Relaxed structures from a DFT study of interstitial H in amorphous In-Zn oxide (In:Zn = 2:1)

They can include metastable forms and reference structures, such as a clean host or a free molecule. Learned potentials proposed many of the starting structures, and made any amorphous part.

A periodic cell (HIn48O96Zn24, charge -1), relaxed in HSE06:
169
Lattice="13.0828 0 0 0 13.0828 0 0 0 13.0828" pbc="T T T"
O 3.026 6.028 0.005
In 8.261 7.79 0.082
Zn 9.693 3.71 0.19
O 4.961 11.398 0.26
O 10.547 1.92 0.447
O 13.064 7.76 0.499
O 6.025 7.989 0.455
O 0.351 3.001 0.594
O 5.467 1.183 0.656
O 3.117 8.915 0.794
O 3.072 3.243 0.878
O 11.007 5.035 0.915
O 8.154 13.011 0.904
O 8.062 9.756 0.989
O 0.37 11.03 1.026
O 2.322 0.155 1.126
O 8.121 3.019 1.233
In 6.022 9.983 1.217
O 10.661 10.813 1.189
O 5.39 5.31 1.313
O 10.251 7.946 1.259
Zn 4.229 12.899 1.444
Zn 1.772 1.923 1.612
O 7.976 6.357 1.726
O 1.196 5.366 1.939
In 3.355 5.13 2.04
In 7.027 1.219 2.069
In 12.632 4.117 2.192
In 7.069 4.42 2.243
Zn 10.182 1.613 2.338
Zn 0.272 7.161 2.324
Zn 1.798 11.749 2.265
In 10.045 6.244 2.44
In 5.872 7.159 2.422
In 9.649 9.514 2.509
In 12.015 11.536 2.477
O 3.442 10.87 2.7
In 2.987 8.831 2.968
O 11.193 3.076 3.125
O 3.879 6.972 3.055
O 6.048 9.191 3.141
O 5.117 0.058 3.241
O 11.159 0.131 3.348
O 0.984 2.2 3.412
O 12.032 6.047 3.403
O 0.995 8.557 3.432
O 6.313 2.728 3.501
O 8.636 1.155 3.641
O 3.649 3.938 3.742
O 8.619 10.904 3.718
O 0.531 11.955 3.775
O 9.115 4.923 3.859
O 6.359 5.7 3.91
O 11.353 9.956 3.913
O 9.109 8 4.047
Zn 4.704 1.553 4.4
In 4.505 11.382 4.361
In 12.903 0.82 4.466
Zn 0.212 9.966 4.472
In 9.54 12.507 4.579
Zn 2.164 3.122 4.674
In 7.371 9.673 4.806
In 10.426 3.664 4.919
In 8.029 6.397 4.871
O 3.602 9.338 5.037
In 4.949 4.7 5.08
In 7.523 2.164 5.158
In 12.901 6.118 5.291
Zn 10.461 8.874 5.328
O 11.56 1.994 5.657
O 6.053 11.018 5.666
O 1.103 4.322 5.764
O 6.668 7.903 5.804
O 3.204 12.006 5.806
O 3.458 2.108 5.851
O 5.967 1.128 5.973
In 4.587 7.912 6.157
O 6.394 3.842 6.285
O 11.557 4.78 6.275
O 11.558 7.641 6.321
O 10.899 12.234 6.327
O 8.415 12.96 6.341
O 0.644 0.659 6.437
O 9.066 2.839 6.357
O 4.025 5.957 6.397
O 1.241 7.072 6.38
O 8.902 9.583 6.444
O 0.519 10.294 6.353
O 8.632 6.064 6.783
In 2.599 10.267 6.803
In 2.655 0.472 7.008
In 12.859 3.092 6.959
Zn 12.745 12.009 7.015
In 6.338 12.492 7.09
In 10.196 1.102 7.196
Zn 0.071 8.454 7.175
In 2.17 5.503 7.417
In 5.251 2.415 7.581
In 8.043 8.002 7.578
In 9.306 11.319 7.675
In 8.007 4.26 7.786
In 10.822 6.14 7.783
O 3.721 8.821 7.771
O 4.626 0.381 8.145
O 11.653 2.046 8.404
O 1.03 3.9 8.449
O 3.977 3.764 8.513
O 2.466 11.554 8.489
O 7.293 11.476 8.632
O 7.054 2.593 8.665
O 9.912 4.448 8.742
O 12.632 6.192 8.814
O 6.457 8.369 8.783
O 0.807 8.985 8.83
O 9.511 7.323 8.91
O 9.703 13.046 8.891
O 12.668 12.166 9.005
O 1.986 1.082 9.069
O 10.202 10.198 9.154
O 2.677 6.321 9.32
Zn 2.419 2.902 9.362
In 13.039 1.07 9.719
O 7.404 5.218 9.702
In 3.763 8.177 9.726
In 1.038 10.735 9.839
In 3.487 12.795 9.889
Zn 10.662 3.124 9.958
Zn 12.949 4.622 9.973
Zn 6.841 7.004 10.193
In 0.639 7.407 10.16
In 6.678 10.052 10.151
Zn 8.258 12.9 10.205
In 4.141 4.942 10.253
In 11.085 11.6 10.434
Zn 9.284 5.417 10.454
In 9.949 8.531 10.495
O 4.656 9.895 10.595
In 7.208 3.159 10.676
O 12.418 2.896 10.757
O 4.987 6.757 10.843
H 11.194 5.13 10.948
O 7.765 8.493 11.145
O 2.775 3.538 11.167
O 11.937 8.035 11.174
O 2.204 8.563 11.187
O 4.522 0.736 11.264
O 9.211 3.508 11.341
O 2.352 11.635 11.332
O 7.486 1.223 11.352
O 12.779 10.779 11.419
O 5.481 3.868 11.526
O 7.282 11.545 11.48
O 0.506 5.7 11.572
O 9.858 12.736 11.61
O 12.991 0.466 11.687
O 9.529 6.699 11.905
O 10.185 9.979 11.917
Zn 6.112 13.018 12.205
In 3.486 10.181 12.302
In 11.635 6.348 12.415
Zn 12.214 1.977 12.548
In 4.302 2.434 12.466
Zn 9.004 1.152 12.611
Zn 0.853 12.19 12.588
In 1.656 4.412 12.74
Zn 4.902 6.508 12.802
In 12.024 9.532 12.933
In 8.942 11.34 12.932
Zn 1.911 7.649 12.984

A periodic cell (HIn48O96Zn24, charge +1), relaxed in r2SCAN:
169
Lattice="13.0828 0 0 0 13.0828 0 0 0 13.0828" pbc="T T T"
In 8.302 7.705 0.001
Zn 9.676 3.728 0.174
O 5.022 11.42 0.249
O 10.517 1.901 0.442
O 6.065 7.979 0.397
O 5.446 1.171 0.648
O 0.342 2.952 0.611
O 0.085 7.863 0.578
O 3.238 8.883 0.823
O 3.047 3.238 0.886
O 11.025 4.995 0.922
O 8.149 9.689 0.928
O 8.108 12.972 0.874
O 2.304 0.141 1.111
O 10.338 7.852 1.135
O 0.427 11.02 1.067
O 8.117 2.972 1.171
In 6.111 9.984 1.175
O 10.706 10.787 1.151
O 5.389 5.307 1.256
Zn 4.229 12.873 1.445
Zn 1.785 1.918 1.647
O 8.023 6.31 1.637
O 1.211 5.363 1.883
In 3.376 5.104 2.014
In 6.994 1.185 2.075
In 12.661 4.083 2.244
In 7.087 4.399 2.199
Zn 10.145 1.614 2.331
Zn 0.341 7.158 2.376
In 5.867 7.158 2.369
In 9.7 9.441 2.448
Zn 1.813 11.771 2.355
In 10.056 6.209 2.471
In 12.026 11.52 2.493
O 3.47 10.905 2.685
In 3.043 8.84 2.995
O 11.178 3.046 3.122
O 3.88 6.931 3.065
O 6.058 9.184 3.105
O 5.104 0.112 3.233
O 11.143 0.126 3.312
O 0.964 2.237 3.416
O 12.075 6.018 3.406
O 6.304 2.749 3.464
O 1.053 8.519 3.521
O 8.618 1.143 3.618
O 8.64 10.854 3.649
O 3.667 3.871 3.717
O 9.057 4.849 3.825
O 6.366 5.712 3.847
O 0.53 11.961 3.822
O 9.248 7.868 3.938
O 11.383 9.905 3.872
Zn 4.681 1.647 4.358
In 4.505 11.444 4.372
In 12.869 0.827 4.46
Zn 0.22 9.938 4.495
In 9.524 12.483 4.535
Zn 2.168 3.121 4.685
In 8.03 6.381 4.842
In 7.344 9.705 4.774
In 10.404 3.657 4.915
In 4.934 4.763 5.03
O 3.642 9.365 5.045
In 7.505 2.192 5.129
In 12.944 6.128 5.311
Zn 10.488 8.834 5.283
O 11.511 1.971 5.639
O 6.05 11.041 5.676
O 1.141 4.326 5.784
O 6.698 7.902 5.761
O 3.124 12.026 5.771
O 5.941 1.147 5.935
O 3.456 2.146 5.889
O 6.372 3.876 6.248
In 4.624 7.943 6.195
O 11.573 4.759 6.262
O 11.568 7.633 6.324
O 10.904 12.213 6.293
O 8.411 12.95 6.318
O 9.04 2.842 6.369
O 4.046 5.984 6.409
O 8.917 9.551 6.354
O 0.487 10.299 6.375
O 0.609 0.738 6.476
O 1.216 7.046 6.527
O 8.656 6.048 6.754
In 2.582 10.271 6.791
In 12.863 3.054 6.919
In 2.638 0.482 7.015
Zn 12.729 12.012 7.008
In 6.339 12.538 7.097
In 10.152 1.074 7.159
Zn 0.035 8.48 7.218
In 2.234 5.44 7.449
In 5.181 2.463 7.527
In 8.056 8.003 7.548
In 9.296 11.277 7.611
In 10.787 6.112 7.736
In 7.958 4.25 7.752
O 3.67 8.81 7.785
O 4.608 0.395 8.13
O 11.58 2.056 8.383
O 0.967 3.847 8.484
O 3.884 3.856 8.484
O 2.441 11.534 8.501
O 6.991 2.575 8.64
O 7.31 11.468 8.61
O 6.444 8.382 8.737
O 9.871 4.449 8.766
O 9.478 7.282 8.908
O 0.699 8.977 8.905
O 9.708 12.993 8.886
O 12.425 6.128 9.02
O 10.263 10.126 9.037
O 12.66 12.209 9.009
O 1.988 1.064 9.09
Zn 2.42 2.88 9.357
O 2.551 6.325 9.406
In 13.021 1.103 9.613
O 7.322 5.208 9.656
In 3.712 8.206 9.744
Zn 10.529 3.021 9.89
In 1.034 10.729 9.896
In 3.535 12.744 9.877
Zn 12.91 4.526 9.976
Zn 6.791 7.002 10.131
In 6.711 10.037 10.133
In 0.617 7.342 10.2
Zn 8.25 12.914 10.185
In 4.046 4.963 10.317
In 11.002 11.596 10.338
Zn 9.181 5.456 10.361
In 10.031 8.505 10.45
O 4.675 9.926 10.575
In 7.162 3.166 10.656
O 12.265 2.84 10.768
O 4.958 6.788 10.813
O 7.816 8.416 11.103
O 2.673 3.491 11.189
O 2.17 8.617 11.221
O 4.534 0.734 11.255
O 7.479 1.229 11.333
O 9.212 3.57 11.315
O 12.009 8.135 11.267
O 2.4 11.625 11.361
O 5.429 3.886 11.521
O 12.778 11.078 11.474
O 7.331 11.544 11.452
O 0.232 5.597 11.639
O 9.936 12.818 11.621
O 0.457 0.772 11.772
O 9.698 6.606 11.793
O 10.218 10.036 11.813
H 1.213 1.372 11.869
Zn 6.118 12.999 12.211
In 3.553 10.174 12.325
In 4.287 2.426 12.476
Zn 8.951 1.169 12.622
Zn 12.127 2.071 12.572
In 11.653 6.57 12.695
Zn 1.033 12.192 12.7
In 1.586 4.443 12.775
Zn 4.91 6.52 12.769
In 12.107 9.667 12.898
In 8.992 11.352 12.908
O 3.014 6.027 12.981
Zn 1.966 7.691 13.024

A periodic cell (HIn48O96Zn24, charge +1), relaxed in HSE06:
169
Lattice="13.0828 0 0 0 13.0828 0 0 0 13.0828" pbc="T T T"
In 8.304 7.703 0.014
Zn 9.657 3.732 0.174
O 5.03 11.397 0.269
O 10.516 1.915 0.436
O 6.067 7.973 0.414
O 5.456 1.174 0.648
O 0.345 2.977 0.608
O 0.056 7.879 0.58
O 3.214 8.914 0.813
O 3.053 3.248 0.873
O 11.013 5.014 0.923
O 8.148 9.691 0.926
O 8.117 12.976 0.863
O 2.314 0.145 1.11
O 0.394 11.051 1.056
O 8.103 2.994 1.187
O 10.308 7.845 1.155
In 6.12 9.968 1.179
O 10.698 10.777 1.158
O 5.379 5.311 1.268
Zn 4.24 12.871 1.445
Zn 1.786 1.928 1.644
O 8.014 6.299 1.641
O 1.199 5.366 1.891
In 3.365 5.124 2.018
In 7.016 1.201 2.054
In 12.637 4.116 2.211
In 7.058 4.405 2.197
Zn 10.174 1.616 2.338
Zn 1.801 11.774 2.336
Zn 0.328 7.173 2.381
In 5.874 7.156 2.377
In 10.041 6.211 2.479
In 9.694 9.441 2.45
In 12.011 11.513 2.499
O 3.445 10.895 2.716
O 3.889 6.957 3.037
In 3.047 8.844 2.998
O 11.199 3.061 3.126
O 6.085 9.176 3.101
O 5.102 0.088 3.24
O 11.145 0.118 3.326
O 0.992 2.194 3.427
O 12.07 6.029 3.412
O 6.309 2.736 3.461
O 1.067 8.535 3.506
O 8.617 1.14 3.615
O 3.659 3.933 3.729
O 8.659 10.839 3.674
O 0.515 11.957 3.81
O 9.084 4.871 3.853
O 6.374 5.714 3.857
O 9.234 7.87 3.942
O 11.39 9.894 3.864
Zn 4.708 1.611 4.374
In 4.497 11.435 4.376
In 12.882 0.82 4.463
Zn 0.231 9.948 4.49
In 9.518 12.485 4.536
Zn 2.175 3.128 4.677
In 7.344 9.705 4.783
In 10.414 3.653 4.916
In 8.032 6.387 4.851
In 4.941 4.773 5.041
In 7.511 2.196 5.119
O 3.654 9.356 5.064
In 12.92 6.112 5.316
Zn 10.482 8.831 5.28
O 11.533 1.976 5.638
O 6.056 11.052 5.658
O 1.13 4.316 5.786
O 6.697 7.911 5.771
O 3.163 12.017 5.807
O 3.472 2.133 5.869
O 5.972 1.149 5.955
O 6.371 3.872 6.245
In 4.632 7.947 6.216
O 11.562 4.758 6.27
O 11.56 7.623 6.329
O 10.904 12.214 6.295
O 8.421 12.93 6.315
O 9.045 2.829 6.351
O 4.04 5.994 6.402
O 8.914 9.554 6.366
O 0.518 10.29 6.376
O 0.624 0.706 6.463
O 1.195 7.023 6.513
O 8.639 6.055 6.761
In 2.603 10.275 6.809
In 12.855 3.069 6.92
In 2.647 0.494 6.996
Zn 12.739 12.004 7.007
In 10.167 1.064 7.146
In 6.339 12.528 7.09
Zn 0.048 8.474 7.208
In 2.226 5.451 7.438
In 5.201 2.458 7.53
In 8.074 8.007 7.55
In 9.288 11.286 7.615
In 7.963 4.255 7.748
In 10.793 6.117 7.749
O 3.671 8.802 7.803
O 4.602 0.404 8.127
O 11.591 2.049 8.365
O 3.904 3.832 8.481
O 0.97 3.855 8.47
O 2.447 11.525 8.521
O 6.999 2.598 8.637
O 7.296 11.476 8.609
O 6.481 8.393 8.74
O 9.869 4.455 8.757
O 9.494 7.293 8.908
O 0.666 8.979 8.914
O 9.707 13.002 8.871
O 12.423 6.124 9.03
O 12.656 12.21 9.018
O 1.974 1.075 9.072
O 10.217 10.139 9.061
Zn 2.416 2.892 9.349
O 2.558 6.306 9.388
In 13.014 1.098 9.599
O 7.326 5.212 9.653
In 3.693 8.179 9.756
Zn 10.527 3.025 9.874
In 1.034 10.722 9.892
In 3.505 12.776 9.87
Zn 12.938 4.528 9.986
Zn 6.779 7.007 10.131
In 6.712 10.029 10.137
In 0.593 7.35 10.201
Zn 8.247 12.901 10.174
In 4.062 4.943 10.291
In 11.005 11.584 10.336
Zn 9.175 5.458 10.363
In 10.015 8.506 10.463
In 7.17 3.164 10.647
O 4.694 9.852 10.605
O 12.259 2.831 10.747
O 4.946 6.759 10.81
O 7.816 8.412 11.12
O 2.676 3.513 11.182
O 2.152 8.588 11.205
O 4.503 0.723 11.27
O 7.484 1.23 11.317
O 9.205 3.572 11.308
O 11.991 8.131 11.271
O 7.326 11.534 11.447
O 2.407 11.605 11.352
O 5.429 3.853 11.495
O 12.778 11.063 11.459
O 9.931 12.792 11.608
O 0.232 5.603 11.654
O 0.455 0.774 11.755
H 1.209 1.369 11.849
O 9.693 6.608 11.803
O 10.221 10.032 11.822
Zn 6.123 13.008 12.204
In 3.571 10.177 12.319
In 4.29 2.425 12.477
Zn 8.967 1.15 12.605
Zn 12.135 2.091 12.564
In 11.644 6.582 12.697
Zn 1.039 12.195 12.684
In 1.601 4.456 12.775
Zn 4.891 6.535 12.777
In 12.101 9.68 12.893
In 8.987 11.344 12.901
O 3 6.042 13.019
Zn 1.95 7.712 13.026

A periodic cell (HIn48O96Zn24, charge -1), relaxed in r2SCAN:
169
Lattice="13.0828 0 0 0 13.0828 0 0 0 13.0828" pbc="T T T"
Zn 9.576 3.715 0.113
O 2.8 6.057 0.191
O 4.984 11.438 0.231
O 5.989 7.978 0.407
O 10.478 1.931 0.456
O 13.08 7.952 0.623
O 5.412 1.223 0.676
O 0.315 2.974 0.68
H 0.221 5.565 0.83
O 3.225 8.901 0.822
O 7.985 12.938 0.8
O 2.967 3.313 0.912
O 10.804 5.016 0.877
O 8.074 9.7 0.923
O 0.404 11.077 0.995
O 2.312 0.14 1.058
O 7.993 2.991 1.077
O 10.231 7.881 1.122
O 10.657 10.824 1.136
In 6.03 9.98 1.175
O 5.24 5.321 1.306
Zn 4.216 12.9 1.444
Zn 1.74 1.907 1.62
O 7.909 6.311 1.625
In 7.016 1.19 2.061
In 6.955 4.381 2.14
In 12.592 4.351 2.103
In 3.226 5.13 2.195
Zn 1.804 11.787 2.297
Zn 10.291 1.676 2.363
In 9.924 6.236 2.442
In 5.84 7.159 2.388
Zn 0.173 7.282 2.442
In 9.651 9.479 2.431
In 12.032 11.513 2.452
O 3.465 10.918 2.68
In 3.024 8.86 3.003
O 11.392 3.077 3.144
O 1.22 5.396 3.07
O 6.029 9.195 3.113
O 5.13 0.105 3.226
O 3.889 6.972 3.175
O 11.189 0.127 3.307
O 11.855 6.191 3.366
O 1.23 1.91 3.494
O 6.355 2.725 3.46
O 1.028 8.624 3.487
O 8.697 1.175 3.576
O 8.612 10.894 3.64
O 3.782 3.758 3.748
O 9.062 4.814 3.835
O 6.348 5.68 3.844
O 11.341 9.914 3.842
O 0.532 11.896 3.8
O 9.095 7.939 3.946
Zn 4.721 1.654 4.347
In 4.522 11.442 4.36
In 12.924 0.766 4.484
Zn 0.182 9.979 4.519
In 9.559 12.489 4.52
Zn 2.243 3.013 4.677
In 8.008 6.337 4.845
In 7.369 9.659 4.761
In 10.492 3.676 4.895
In 0.185 5.884 5.009
O 3.632 9.374 5.043
In 7.579 2.202 5.11
In 4.956 4.735 5.08
Zn 10.482 8.802 5.254
O 11.544 1.94 5.641
O 6.073 11.018 5.654
O 6.684 7.867 5.774
O 3.156 12.024 5.771
O 6.02 1.136 5.912
O 1.282 4.163 5.86
O 3.549 2.107 5.96
O 6.436 3.865 6.248
O 11.737 4.761 6.168
In 4.601 7.917 6.151
O 11.561 7.691 6.322
O 10.936 12.195 6.28
O 8.456 12.951 6.303
O 9.108 2.851 6.356
O 4.076 5.955 6.449
O 1.249 6.954 6.401
O 8.904 9.542 6.364
O 0.505 10.287 6.39
O 0.642 0.713 6.5
O 8.693 6.041 6.734
In 2.596 10.268 6.79
In 12.922 2.986 6.944
In 2.67 0.459 7.046
Zn 12.753 12.002 7.028
Zn 0.095 8.372 7.149
In 6.376 12.514 7.068
In 10.204 1.067 7.166
In 5.229 2.418 7.517
In 2.235 5.409 7.46
In 10.865 6.136 7.614
In 8.061 7.978 7.554
In 9.331 11.261 7.601
In 8.012 4.239 7.744
O 3.717 8.816 7.768
O 4.671 0.361 8.147
O 11.634 2.03 8.421
O 1.003 3.84 8.511
O 3.941 3.801 8.494
O 2.48 11.562 8.478
O 7.041 2.567 8.632
O 7.333 11.44 8.585
O 9.938 4.481 8.714
O 6.444 8.347 8.75
O 0.848 8.947 8.819
O 12.503 6.182 8.892
O 9.516 7.261 8.884
O 9.718 12.985 8.875
O 12.681 12.21 8.989
O 2.013 1.07 9.108
O 10.28 10.137 9.057
Zn 2.441 2.879 9.399
O 2.624 6.313 9.372
O 7.308 5.221 9.624
In 3.695 8.196 9.731
In 13.046 1.109 9.755
In 1.036 10.741 9.823
Zn 10.574 3.062 9.883
Zn 12.888 4.577 9.898
In 3.543 12.779 9.905
In 6.683 10.027 10.107
In 4.163 4.952 10.249
Zn 6.757 6.994 10.178
In 0.617 7.373 10.171
Zn 8.247 12.892 10.17
Zn 9.197 5.498 10.291
In 11.04 11.624 10.345
In 10.035 8.495 10.434
O 4.649 9.908 10.57
In 7.174 3.149 10.651
O 12.266 2.975 10.813
O 4.92 6.789 10.906
O 7.789 8.418 11.103
O 2.749 3.579 11.187
O 9.198 3.595 11.248
O 2.171 8.578 11.248
O 4.546 0.789 11.269
O 7.495 1.217 11.324
O 11.997 8.099 11.255
O 2.371 11.641 11.324
O 12.774 10.931 11.384
O 7.277 11.536 11.417
O 5.467 3.881 11.542
O 0.269 5.659 11.508
O 9.868 12.77 11.605
O 0.066 0.632 11.743
O 9.687 6.62 11.767
O 10.182 10.007 11.819
Zn 6.124 13.035 12.239
In 3.503 10.196 12.309
In 4.25 2.473 12.515
Zn 8.961 1.135 12.63
Zn 12.157 2.013 12.597
Zn 0.969 12.316 12.622
In 1.521 4.41 12.683
In 11.665 6.53 12.686
Zn 4.707 6.555 12.862
In 12.061 9.681 12.879
In 8.925 11.316 12.871
In 8.261 7.713 13.07
Zn 1.86 7.761 13.076

A periodic cell (HIn48O96Zn24, charge -1), relaxed in HSE06:
169
Lattice="13.0828 0 0 0 13.0828 0 0 0 13.0828" pbc="T T T"
Zn 9.602 3.725 0.082
Zn 1.787 7.749 0.12
O 2.788 6.053 0.245
O 4.955 11.394 0.274
O 10.487 1.934 0.428
O 5.972 7.954 0.432
O 5.441 1.214 0.651
O 0.33 2.991 0.669
O 12.977 8.05 0.677
O 8.015 12.948 0.782
O 2.991 3.28 0.896
O 10.834 5.037 0.866
H 0.346 5.618 0.907
O 3.179 8.903 0.872
O 8.051 9.69 0.895
O 2.319 0.118 1.043
O 8.007 3.034 1.044
O 0.367 11.108 0.978
O 10.621 10.825 1.137
O 10.21 7.848 1.153
In 6.012 9.942 1.178
O 5.245 5.307 1.303
Zn 4.231 12.917 1.439
Zn 1.728 1.893 1.61
O 7.915 6.296 1.619
In 7.074 1.247 1.992
In 6.952 4.391 2.12
In 12.65 4.418 2.091
In 3.252 5.065 2.189
Zn 10.363 1.698 2.348
Zn 1.802 11.766 2.273
In 9.931 6.19 2.443
In 5.829 7.137 2.4
In 9.601 9.457 2.386
In 12.012 11.477 2.447
Zn 12.637 7.976 2.6
O 3.407 10.855 2.766
O 11.407 3.148 3.115
In 3.031 8.805 3.072
O 6.082 9.162 3.106
O 5.036 0.122 3.244
O 3.876 6.915 3.159
O 11.214 0.108 3.305
O 1.325 4.875 3.263
O 11.935 6.268 3.336
O 6.413 2.719 3.4
O 1.311 1.774 3.502
O 8.724 1.198 3.553
O 1.068 8.563 3.606
O 11.516 9.594 3.608
O 8.737 10.845 3.707
O 3.888 3.717 3.757
O 6.365 5.685 3.849
O 0.503 11.857 3.789
O 9.102 4.843 3.861
O 9.104 7.92 3.93
Zn 4.679 1.721 4.315
In 4.486 11.479 4.377
In 12.952 0.74 4.494
Zn 2.146 3.189 4.495
In 9.545 12.548 4.506
Zn 0.333 10.024 4.572
In 8.015 6.348 4.847
In 7.37 9.677 4.769
In 10.524 3.679 4.89
In 0.285 5.844 4.928
In 7.573 2.227 5.078
In 4.953 4.787 5.099
O 3.671 9.338 5.117
Zn 10.486 8.754 5.196
O 11.583 1.952 5.625
O 6.088 11.067 5.606
O 6.71 7.887 5.785
O 3.168 12.008 5.835
O 6.041 1.157 5.894
O 1.319 4.141 5.936
O 3.561 2.15 5.974
O 11.771 4.788 6.128
O 6.445 3.888 6.219
O 10.941 12.191 6.244
O 9.119 2.839 6.315
In 4.67 7.947 6.274
O 8.915 9.553 6.345
O 8.465 12.944 6.289
O 1.208 6.914 6.401
O 11.504 7.765 6.415
O 0.546 10.285 6.445
O 0.648 0.671 6.491
O 4.071 5.994 6.459
O 8.698 6.053 6.729
In 2.636 10.267 6.852
In 2.682 0.522 7
In 12.923 3.015 6.951
Zn 12.762 12.009 7.031
In 6.367 12.541 7.049
In 10.224 1.064 7.135
Zn 0.102 8.357 7.171
In 5.219 2.432 7.479
In 2.227 5.412 7.477
In 8.133 7.991 7.548
In 10.895 6.134 7.609
In 9.312 11.274 7.573
In 8.017 4.247 7.719
O 3.727 8.818 7.856
O 4.664 0.375 8.136
O 11.644 2.021 8.39
O 0.983 3.847 8.539
O 3.947 3.801 8.498
O 2.485 11.544 8.527
O 7.026 2.598 8.6
O 7.305 11.47 8.577
O 9.94 4.48 8.675
O 6.505 8.37 8.713
O 9.716 12.989 8.832
O 12.487 6.186 8.933
O 9.535 7.245 8.9
O 0.853 8.934 8.863
O 12.664 12.215 8.986
O 1.999 1.082 9.082
O 10.191 10.145 9.064
Zn 2.435 2.892 9.394
O 2.613 6.29 9.383
O 7.313 5.228 9.601
In 13.04 1.11 9.738
Zn 10.567 3.066 9.847
In 3.627 8.161 9.802
In 1.02 10.748 9.821
Zn 12.899 4.586 9.938
In 3.506 12.803 9.888
Zn 6.733 7 10.142
In 6.658 10.017 10.097
Zn 8.219 12.874 10.125
In 4.168 4.929 10.242
In 0.579 7.377 10.212
Zn 9.193 5.508 10.267
In 11.013 11.621 10.299
In 10.001 8.494 10.444
In 7.182 3.148 10.615
O 4.657 9.803 10.646
O 12.243 2.963 10.787
O 4.91 6.752 10.905
O 7.763 8.409 11.109
O 2.747 3.592 11.193
O 9.192 3.6 11.217
O 4.506 0.759 11.279
O 7.499 1.217 11.283
O 11.964 8.108 11.265
O 2.132 8.515 11.322
O 12.737 10.952 11.343
O 2.374 11.601 11.328
O 7.244 11.523 11.405
O 5.47 3.837 11.506
O 0.242 5.673 11.566
O 9.84 12.739 11.557
O 0.089 0.645 11.718
O 9.665 6.623 11.778
O 10.157 10.002 11.817
Zn 6.122 13.04 12.208
In 3.479 10.162 12.339
In 4.26 2.459 12.497
Zn 8.986 1.121 12.58
Zn 12.183 2.031 12.579
Zn 1.004 12.347 12.614
In 1.536 4.42 12.697
In 11.64 6.575 12.712
In 12.035 9.737 12.832
In 8.896 11.312 12.841
Zn 4.676 6.56 12.87
In 8.235 7.686 13.064
